Relaxed surfaces of ZnHgMgP2 (I41/acd)

Miller indices refer to the conventional cell with roughly a = 11.9 Å, c = 24.0 Å. A slab's termination, or an adsorbate's site, needn't be the most stable one. Unless it was free, the lattice is the bulk crystal's, which may come from another functional.

A (112) slab (32 Hg, 32 Mg, 64 P and 32 Zn atoms), relaxed in r2SCAN:
160
Lattice="14.7317 0 0 0 16.7629 0 0 0 26.6392" pbc="T T F"
Mg 12.34 0.092 7.353
Mg 4.974 16.671 7.353
Mg 8.538 6.332 7.575
Mg 1.172 10.431 7.575
Hg 1.236 6.346 7.747
Hg 8.602 10.417 7.747
Zn 1.132 2.246 7.8
Zn 12.522 4.233 7.762
Mg 4.868 4.294 7.765
P 10.036 4.258 7.843
P 2.67 12.505 7.843
Zn 5.156 12.53 7.762
Mg 12.234 12.469 7.765
Zn 8.498 14.517 7.8
P 13.553 2.18 7.893
P 2.421 4.137 7.874
Zn 4.979 8.319 7.884
Zn 12.345 8.444 7.884
P 9.787 12.626 7.874
P 6.187 14.583 7.893
P 10.016 8.288 7.984
P 2.65 8.475 7.984
P 2.585 0.306 8.076
P 6.015 2.075 8.117
P 6.143 6.349 8.094
P 13.43 6.359 8.082
P 6.064 10.404 8.082
P 13.508 10.414 8.094
P 13.381 14.688 8.117
P 9.951 16.456 8.076
Hg 7.718 0.46 9.248
Hg 10.462 2.078 9.154
Hg 7.786 3.785 9.236
Hg 0.421 12.978 9.236
Hg 3.096 14.685 9.154
Hg 0.352 16.302 9.248
Mg 11.021 6.124 9.308
Mg 3.655 10.639 9.308
Zn 4.014 1.679 9.413
Zn 11.38 15.084 9.413
Hg 2.247 4.463 10.392
Zn 6.049 6.525 10.447
Zn 13.414 10.237 10.447
Hg 9.613 12.3 10.392
Mg 13.588 2.242 10.467
Hg 2.246 8.029 10.495
Hg 9.612 8.734 10.495
Mg 6.222 14.521 10.467
Hg 14.026 6.314 10.622
Hg 6.661 10.449 10.622
P 11.251 2.104 11.646
P 3.878 6.273 11.588
P 7.372 8.136 11.596
P 0.007 8.627 11.596
P 11.244 10.49 11.588
P 3.885 14.659 11.646
P 14.644 0.098 11.709
P 3.811 2.019 11.679
P 0.039 4.105 11.746
P 7.504 4.424 11.697
P 0.139 12.339 11.697
P 7.404 12.658 11.746
P 11.177 14.744 11.679
P 7.279 16.665 11.709
P 11.124 6.227 11.774
P 3.758 10.536 11.774
Zn 4.946 0.022 12.122
Hg 8.587 2.105 12.079
Hg 1.222 14.658 12.079
Zn 12.312 16.741 12.122
Mg 5.072 4.073 12.267
Mg 12.437 12.69 12.267
Mg 1.44 1.975 12.378
Mg 8.806 14.788 12.378
Zn 12.088 4.245 12.537
Zn 4.723 12.518 12.537
Zn 8.961 6.076 12.621
Mg 12.269 8.276 12.557
Mg 4.903 8.487 12.557
Zn 1.595 10.687 12.621
Zn 3.6 6.076 14.019
Zn 10.966 10.687 14.019
Zn 0.472 4.245 14.102
Mg 0.292 8.276 14.082
Mg 7.658 8.487 14.082
Zn 7.838 12.518 14.102
Mg 11.12 1.975 14.261
Mg 3.755 14.788 14.261
Mg 7.489 4.073 14.372
Mg 0.123 12.69 14.372
Zn 7.615 0.022 14.517
Zn 0.249 16.741 14.517
Hg 3.973 2.105 14.56
Hg 11.339 14.658 14.56
P 12.648 0.098 14.93
P 12.522 4.105 14.893
P 5.056 4.424 14.942
P 1.437 6.227 14.866
P 8.803 10.536 14.866
P 12.422 12.339 14.942
P 5.156 12.658 14.893
P 5.282 16.665 14.93
P 8.749 2.019 14.96
P 1.309 2.104 14.994
P 5.188 8.136 15.043
P 12.554 8.627 15.043
P 1.383 14.744 14.96
P 8.675 14.659 14.994
P 8.682 6.273 15.052
P 1.316 10.49 15.052
Hg 13.266 6.314 16.017
Hg 5.9 10.449 16.017
Hg 10.314 8.029 16.144
Hg 2.948 8.734 16.144
Mg 13.704 2.242 16.172
Hg 10.313 4.463 16.247
Zn 6.512 6.525 16.193
Zn 13.878 10.237 16.193
Hg 2.947 12.3 16.247
Mg 6.338 14.521 16.172
Zn 8.546 1.679 17.226
Zn 1.18 15.084 17.226
Mg 1.54 6.124 17.331
Mg 8.905 10.639 17.331
Hg 4.842 0.46 17.391
Hg 4.774 3.785 17.404
Hg 12.14 12.978 17.404
Hg 12.208 16.302 17.391
Hg 2.098 2.078 17.485
Hg 9.464 14.685 17.485
P 6.545 2.075 18.522
P 6.418 6.349 18.545
P 13.784 10.414 18.545
P 13.911 14.688 18.522
P 9.975 0.306 18.563
P 13.862 6.359 18.557
P 6.496 10.404 18.557
P 2.609 16.456 18.563
P 13.739 2.18 18.746
P 2.544 8.288 18.655
P 9.91 8.475 18.655
P 6.373 14.583 18.746
Zn 11.428 2.246 18.84
P 10.139 4.137 18.765
P 2.524 4.258 18.796
Zn 7.581 8.319 18.756
Zn 0.215 8.444 18.756
P 9.89 12.505 18.796
P 2.773 12.626 18.765
Zn 4.063 14.517 18.84
Zn 0.038 4.233 18.877
Mg 7.692 4.294 18.874
Hg 11.324 6.346 18.892
Hg 3.959 10.417 18.892
Mg 0.326 12.469 18.874
Zn 7.404 12.53 18.877
Mg 4.022 6.332 19.064
Mg 11.388 10.431 19.064
Mg 0.22 0.092 19.286
Mg 7.586 16.671 19.286

A (112) slab (32 Hg, 32 Mg, 64 P and 32 Zn atoms), relaxed in r2SCAN:
160
Lattice="14.7317 0 0 0 16.7629 0 0 0 26.8068" pbc="T T F"
Mg 10.994 6.377 7.476
Mg 3.629 10.386 7.476
Zn 3.877 2.114 7.841
Zn 11.243 14.649 7.841
Hg 14.525 0.295 7.853
P 8.488 2.193 7.949
Hg 11.12 2.321 7.931
Hg 14.665 3.913 7.897
Hg 7.299 12.849 7.897
Hg 3.754 14.442 7.931
P 1.122 14.57 7.949
Hg 7.159 16.468 7.853
P 12.119 0.012 8.042
Hg 6.135 6.379 7.968
Hg 13.501 10.384 7.968
P 4.753 16.751 8.042
P 1.175 6.344 8.202
P 8.54 10.419 8.202
P 1.54 2.075 8.303
P 12.315 4.429 8.284
P 8.635 6.299 8.28
P 1.27 10.464 8.28
P 4.95 12.334 8.284
P 8.906 14.687 8.303
P 5.062 4.029 8.387
P 12.428 12.734 8.387
P 4.65 8.316 8.451
P 12.016 8.447 8.451
Zn 2.297 8.277 8.817
Zn 9.663 8.486 8.817
Mg 2.716 4.606 9.043
Mg 10.082 12.157 9.043
Mg 13.641 6.681 9.106
Mg 6.275 10.082 9.106
Zn 9.147 4.144 9.19
Zn 1.782 12.619 9.19
Mg 9.606 0.298 9.271
Mg 2.24 16.465 9.271
Zn 6.661 2.595 9.373
Zn 14.026 14.168 9.373
Mg 12.495 0.157 10.661
Mg 5.129 16.605 10.661
Zn 1.14 2.314 10.822
Zn 12.638 4.229 10.777
Zn 5.273 12.533 10.777
Zn 8.506 14.449 10.822
Mg 8.422 6.505 10.885
Mg 1.056 10.258 10.885
Mg 4.995 4.334 11.034
Hg 1.251 6.284 11.012
Zn 4.907 8.239 11.005
Zn 12.273 8.524 11.005
Hg 8.617 10.478 11.012
Mg 12.361 12.428 11.034
P 9.96 4.256 11.409
P 2.594 12.507 11.409
P 13.63 2.224 11.5
P 6.264 14.539 11.5
P 2.681 0.188 11.636
P 6.19 2.043 11.611
P 2.553 4.016 11.617
P 9.984 8.323 11.631
P 2.618 8.44 11.631
P 9.919 12.747 11.617
P 13.556 14.72 11.611
P 10.047 16.574 11.636
P 13.375 6.338 11.666
P 6.01 10.424 11.666
P 6.119 6.386 11.784
P 13.485 10.377 11.784
Zn 3.981 1.867 12.728
Hg 10.644 2.133 12.678
Hg 3.278 14.63 12.678
Zn 11.347 14.895 12.728
Hg 7.818 0.399 12.771
Hg 7.808 3.881 12.777
Mg 11.01 6.168 12.781
Mg 3.644 10.595 12.781
Hg 0.443 12.882 12.777
Hg 0.452 16.364 12.771
Mg 13.685 2.213 14.026
Hg 2.155 4.5 14.03
Hg 2.145 7.982 14.036
Hg 9.511 8.78 14.036
Hg 9.521 12.263 14.03
Mg 6.319 14.55 14.026
Hg 14.051 6.248 14.129
Zn 5.982 6.514 14.078
Zn 13.348 10.249 14.078
Hg 6.685 10.515 14.129
P 3.844 1.996 15.023
P 11.21 14.767 15.023
P 11.319 2.043 15.141
P 3.953 14.72 15.141
P 14.711 0.059 15.176
P 7.41 4.366 15.19
P 3.773 6.339 15.195
P 7.282 8.193 15.17
P 14.648 8.57 15.17
P 11.139 10.424 15.195
P 0.044 12.397 15.19
P 7.345 16.704 15.176
P 11.065 6.157 15.307
P 3.699 10.606 15.307
P 0.003 4.126 15.397
P 7.369 12.637 15.397
Zn 5.056 0.143 15.802
Hg 8.712 2.097 15.794
Mg 4.968 4.047 15.772
Mg 12.334 12.716 15.772
Hg 1.346 14.666 15.794
Zn 12.422 16.62 15.802
Mg 1.541 1.877 15.922
Mg 8.907 14.886 15.922
Zn 12.056 4.152 16.03
Zn 8.823 6.067 15.984
Zn 1.457 10.696 15.984
Zn 4.69 12.611 16.03
Mg 12.2 8.224 16.146
Mg 4.834 8.539 16.146
Zn 3.302 5.787 17.433
Zn 10.668 10.976 17.433
Mg 0.357 8.083 17.536
Mg 7.723 8.679 17.536
Zn 0.816 4.238 17.616
Zn 8.182 12.525 17.616
Mg 11.054 1.7 17.7
Mg 3.688 15.063 17.7
Mg 7.247 3.776 17.764
Mg 14.613 12.987 17.764
Zn 7.666 0.104 17.99
Zn 0.3 16.659 17.99
P 5.313 0.066 18.356
P 4.901 4.352 18.42
P 12.267 12.411 18.42
P 12.679 16.697 18.356
P 1.328 2.083 18.527
P 12.379 3.953 18.523
P 8.423 6.306 18.504
P 1.057 10.457 18.504
P 5.013 12.81 18.523
P 8.693 14.68 18.527
P 8.788 2.037 18.604
P 1.423 14.726 18.604
Hg 3.828 2.003 18.838
P 5.21 8.393 18.765
P 12.576 8.37 18.765
Hg 11.194 14.76 18.838
Hg 10.029 4.468 18.91
Hg 13.575 6.06 18.875
P 1.475 6.189 18.858
P 8.841 10.574 18.858
Hg 6.209 10.703 18.875
Hg 2.664 12.295 18.91
Zn 6.086 6.268 18.966
Hg 10.17 8.087 18.953
Hg 2.804 8.676 18.953
Zn 13.452 10.495 18.966
Mg 13.7 2.004 19.331
Mg 6.334 14.758 19.331

A (001) slab (16 Hg, 16 Mg, 32 P and 16 Zn atoms), relaxed in r2SCAN with the first 28 atoms held:
80
Lattice="11.8532 0 0 0 11.8532 0 0 0 26.435" pbc="T T F"
P 0 2.963 11.694
P 5.927 8.89 11.694
P 2.963 0.111 11.777
P 8.89 5.815 11.777
P 2.963 6.038 11.777
P 8.89 11.742 11.777
P 5.927 2.963 11.86
P 0 8.89 11.86
Zn 4.236 1.627 13.002
Zn 7.617 4.299 13.002
Zn 1.69 7.554 13.002
Zn 10.163 10.226 13.002
Mg 7.401 1.255 13.217
Mg 4.452 4.671 13.217
Mg 10.378 7.182 13.217
Mg 1.475 10.598 13.217
Hg 10.59 1.708 13.657
Hg 1.263 4.218 13.657
Hg 7.189 7.635 13.657
Hg 4.664 10.145 13.657
P 3.174 2.867 14.724
P 8.68 3.059 14.724
P 2.753 8.794 14.724
P 9.1 8.986 14.724
P 5.831 0.21 14.888
P 6.023 5.716 14.888
P 0.096 6.137 14.888
P 11.757 11.643 14.888
Mg 0.149 2.989 8.019
Mg 6.075 8.864 8.019
P 0.05 0.346 8.326
Hg 4.219 1.32 8.342
Hg 7.822 4.743 8.287
Hg 1.895 7.11 8.287
Hg 10.146 10.533 8.342
P 5.977 11.507 8.326
P 11.806 5.684 8.421
P 5.879 6.169 8.421
P 9.475 2.993 8.634
P 3.549 8.861 8.634
P 2.618 3.061 8.748
P 8.544 8.792 8.748
Hg 7.779 1.215 8.77
Hg 1.853 10.638 8.77
Hg 4.978 4.335 9.947
Hg 10.905 7.518 9.947
Mg 1.426 4.772 10.328
Mg 7.353 7.081 10.328
Mg 10.612 1.078 10.436
Mg 4.686 10.775 10.436
Zn 1.849 1.792 10.613
Zn 7.775 10.061 10.613
Zn 10.039 4.126 10.698
Zn 4.113 7.727 10.698
Hg 1.797 1.148 15.741
Hg 7.724 10.705 15.741
Hg 10.567 4.301 16.028
Hg 4.641 7.553 16.028
Mg 7.737 1.56 16.541
Zn 7.351 4.767 16.493
Zn 1.424 7.086 16.493
Mg 1.811 10.293 16.541
Mg 4.366 4.306 16.566
Mg 10.293 7.547 16.566
Zn 4.881 1.325 16.829
Zn 10.808 10.528 16.829
Zn 10.387 1.202 17.867
P 6.252 3.071 17.894
P 2.703 5.63 17.941
P 8.629 6.223 17.941
P 0.326 8.782 17.894
Zn 4.46 10.652 17.867
P 2.998 0.448 17.957
P 8.925 11.405 17.957
Zn 0.928 4.354 18.19
Zn 6.855 7.499 18.19
P 10.853 3.279 18.431
P 4.927 8.574 18.431
Mg 8.437 3.96 18.881
Mg 2.51 7.893 18.881

A (110) slab (32 Hg, 32 Mg, 64 P and 32 Zn atoms), relaxed in r2SCAN with the first 76 atoms held:
160
Lattice="14.7317 0 0 -5.1945 13.7855 0 0 0 29.5531" pbc="T T F"
P 12.262 1.61 11.449
P 4.641 12.175 11.449
Mg 9.664 5.853 11.51
Mg 7.239 7.932 11.51
Zn 2.057 0.821 11.621
P -0.05 5.394 11.585
P 2.222 8.391 11.585
Zn 0.115 12.965 11.621
P 4.819 1.499 11.747
Zn 2.712 6.072 11.71
Zn -0.541 7.713 11.71
P -2.648 12.287 11.747
Mg 9.836 1.039 11.821
Mg 7.067 12.746 11.821
P 7.238 5.282 11.882
P 9.665 8.503 11.882
Hg 12.491 4.105 11.981
Hg 4.412 9.681 11.981
Zn 5.75 6.16 13.511
Zn 11.153 7.626 13.511
Mg 3.657 2.755 13.596
Mg -1.486 11.031 13.596
P 3.621 5.234 13.683
P -1.45 8.551 13.683
Hg 13.365 1.328 13.756
P 1.26 1.676 13.761
P 8.603 1.788 13.84
Hg 0.659 4.257 13.767
P 10.874 5.217 13.761
P 6.029 8.569 13.761
Hg 1.512 9.529 13.767
P 8.3 11.998 13.84
P 0.911 12.11 13.761
Hg 3.538 12.457 13.756
Mg 6.27 0.947 13.926
Mg -4.099 12.838 13.926
Zn 8.718 4.107 14.012
Zn 8.185 9.679 14.012
Hg 12.485 4.096 15.541
Hg 4.418 9.69 15.541
P 7.372 5.19 15.64
P 9.53 8.596 15.64
Mg 2.486 6.125 15.701
Mg -0.315 7.661 15.701
Zn 9.707 1.233 15.812
P 4.685 1.592 15.776
P -2.513 12.194 15.776
Zn 7.196 12.553 15.812
Zn 2.342 1.233 15.901
P 12.051 1.592 15.937
P 4.852 12.194 15.937
Zn -0.17 12.553 15.901
Mg 9.852 6.125 16.012
Mg 7.051 7.661 16.012
P 0.007 5.19 16.073
P 2.165 8.596 16.073
Hg 5.119 4.096 16.172
Hg -2.948 9.69 16.172
Zn 1.352 4.107 17.701
Zn 0.819 9.679 17.701
Mg 13.636 0.947 17.787
Mg 3.267 12.838 17.787
P 1.237 1.788 17.873
Hg 8.025 4.257 17.946
Hg 8.878 9.529 17.946
P 0.934 11.998 17.873
Hg 5.999 1.328 17.957
P 8.626 1.676 17.952
P 3.508 5.217 17.952
P 10.987 5.234 18.03
P -1.337 8.569 17.952
P 5.916 8.551 18.03
P 8.277 12.11 17.952
Hg -3.828 12.457 17.957
Mg 11.023 2.755 18.117
Mg 5.88 11.031 18.117
P 4.543 1.631 6.956
Hg 6.032 3.559 6.973
Hg 10.871 10.226 6.973
P -2.372 12.154 6.956
P 7.211 5.676 7.157
P 9.692 8.109 7.157
Hg -1.24 3.491 7.318
Hg 3.411 10.295 7.318
P 0.117 5.468 7.446
P 2.054 8.318 7.446
Mg 9.688 0.897 7.533
Mg 7.215 12.888 7.533
Mg 2.188 0.739 7.612
P 12.117 1.571 7.631
P 4.786 12.215 7.631
Mg -0.017 13.047 7.612
Zn 9.373 5.589 7.92
Zn 2.364 5.982 7.859
Zn -0.193 7.804 7.859
Zn 7.53 8.197 7.92
Hg 4.371 2.012 9.395
Hg -2.2 11.773 9.395
Zn 10.825 2.629 9.508
P 10.924 4.971 9.456
Hg 6.275 5.551 9.516
Mg -1.523 6.012 9.483
Mg 3.695 7.773 9.483
Hg 10.628 8.234 9.516
P 5.979 8.815 9.456
Zn 6.078 11.156 9.508
P 1.101 1.667 9.617
P 8.618 1.66 9.609
P 3.611 5.15 9.63
P -1.44 8.635 9.63
P 1.071 12.118 9.617
P 8.285 12.125 9.609
Zn 13.679 0.77 9.734
Mg 1.176 4.146 9.714
Mg 0.995 9.639 9.714
Zn 3.224 13.016 9.734
Hg 7.01 2.824 11.188
Hg 9.893 10.961 11.188
Zn -1.561 6.14 18.114
Zn 3.732 7.645 18.114
P -0.072 5.266 19.843
P 2.244 8.52 19.843
Mg 2.499 1.083 19.951
P 12.528 1.64 20.011
Hg 4.854 4.194 20.01
Zn 9.918 6.093 19.974
Zn 6.985 7.692 19.974
Hg -2.683 9.592 20.01
P 4.375 12.146 20.011
Mg -0.328 12.703 19.951
Zn 8.844 0.674 20.074
P 7.282 5.329 20.096
P 9.621 8.457 20.096
Zn 8.059 13.112 20.074
P 4.973 1.623 20.242
P -2.802 12.163 20.242
Mg 2.341 5.944 20.331
Mg -0.17 7.841 20.331
Hg -0.093 2.827 20.854
Hg 2.264 10.958 20.854
Hg 12.735 5.173 21.362
Hg 4.168 8.612 21.362
Mg 8.681 3.909 21.544
Mg 8.222 9.877 21.544
Zn 6.416 0.585 21.739
Zn -4.245 13.2 21.739
Hg 10.859 1.551 21.755
Hg 6.044 12.234 21.755
Mg 5.94 5.996 22.175
Mg 10.963 7.79 22.175
P 8.468 1.589 22.262
Zn 3.026 3.053 22.251
P 3.655 5.17 22.314
P 10.538 5.373 22.276
P 6.365 8.412 22.276
P -1.484 8.615 22.314
Zn -0.855 10.732 22.251
P 8.435 12.197 22.262
P 1.367 1.586 22.377
P 0.805 12.199 22.377

A (101) slab (16 Hg, 16 Mg, 32 P and 16 Zn atoms), relaxed in r2SCAN with the first 31 atoms held:
80
Lattice="11.8532 0 0 -5.9266 13.4869 0 0 0 24.7523" pbc="T T F"
P 0.111 1.302 10.531
P 6.038 1.302 10.531
P 2.963 7.971 10.494
P -2.963 8.12 10.567
Hg 7.627 5.806 10.832
Zn -4.299 13.13 11.136
Zn 1.273 6.359 11.192
Hg 4.218 12.354 11.232
Mg -1.255 12.841 11.235
Mg 4.438 6.001 11.432
P 2.867 4.042 11.637
P 6.137 10.735 11.739
P -0.21 10.651 11.912
P 8.794 3.857 12.014
Zn 7.554 1.843 12.212
Zn -1.273 8.558 12.269
Mg 10.598 1.942 12.5
Hg 4.226 9.182 12.484
Mg 7.415 8.589 12.698
Hg 4.218 2.243 12.884
P 0 6.792 13.093
P 8.89 0.075 13.229
P -2.963 13.412 13.156
P 5.927 6.695 13.292
Hg 1.708 11.244 13.501
Mg -1.488 4.898 13.687
Hg 1.7 4.305 13.901
Mg -4.671 11.545 13.884
Zn 7.2 4.928 14.116
Zn -1.627 11.644 14.173
P -2.867 9.63 14.37
Hg 6.099 12.171 7.063
P 9.815 2.734 7.415
Mg 0.303 3.655 7.424
P 2.647 2.829 7.733
P 0.112 9.188 7.673
P 6.228 9.44 7.754
Hg 7.792 3.954 7.935
Hg 2.629 0.451 8.045
Zn 5.998 7.309 8.197
Mg 1.683 7.399 8.378
Mg 10.553 0.57 8.519
P 5.939 5.191 8.949
P 3.111 11.982 8.918
Hg -1.198 7.311 8.966
P 0.404 5.38 9.208
Mg 4.452 9.818 9.429
Mg -1.505 10.107 9.402
Mg 4.48 3.127 9.507
P -3.073 11.986 9.457
Zn 1.513 13.367 9.602
Zn 7.41 9.946 9.727
Hg 1.263 10.159 9.828
Zn 1.571 3.058 9.938
Hg 10.115 3.566 9.883
Mg 2.082 7.336 14.214
P 6.19 2.788 14.335
P -0.069 2.699 14.589
P 2.993 9.546 14.835
Mg 7.247 0.621 15.189
Zn 10.086 0.369 15.311
Zn 5.082 6.933 15.517
P 8.819 5.225 15.819
P 3.114 5.53 15.821
P -0.083 12.14 15.838
P 5.65 12.165 15.773
Zn 10.065 3.142 16.006
Hg 7.63 8.835 16.201
Mg 0.733 9.813 16.269
Zn 4.816 10.063 16.294
Mg 7.33 3.326 16.548
Hg -1.546 6.913 16.74
Hg 3.142 3.253 16.76
Hg 1.345 -0.001 16.953
P 8.862 1.438 17.032
Zn -1.449 13.483 16.955
Zn 1.647 6.691 17.108
P 5.645 8.182 17.374
P 0.157 8.081 17.968
P 3.062 1.273 18.13
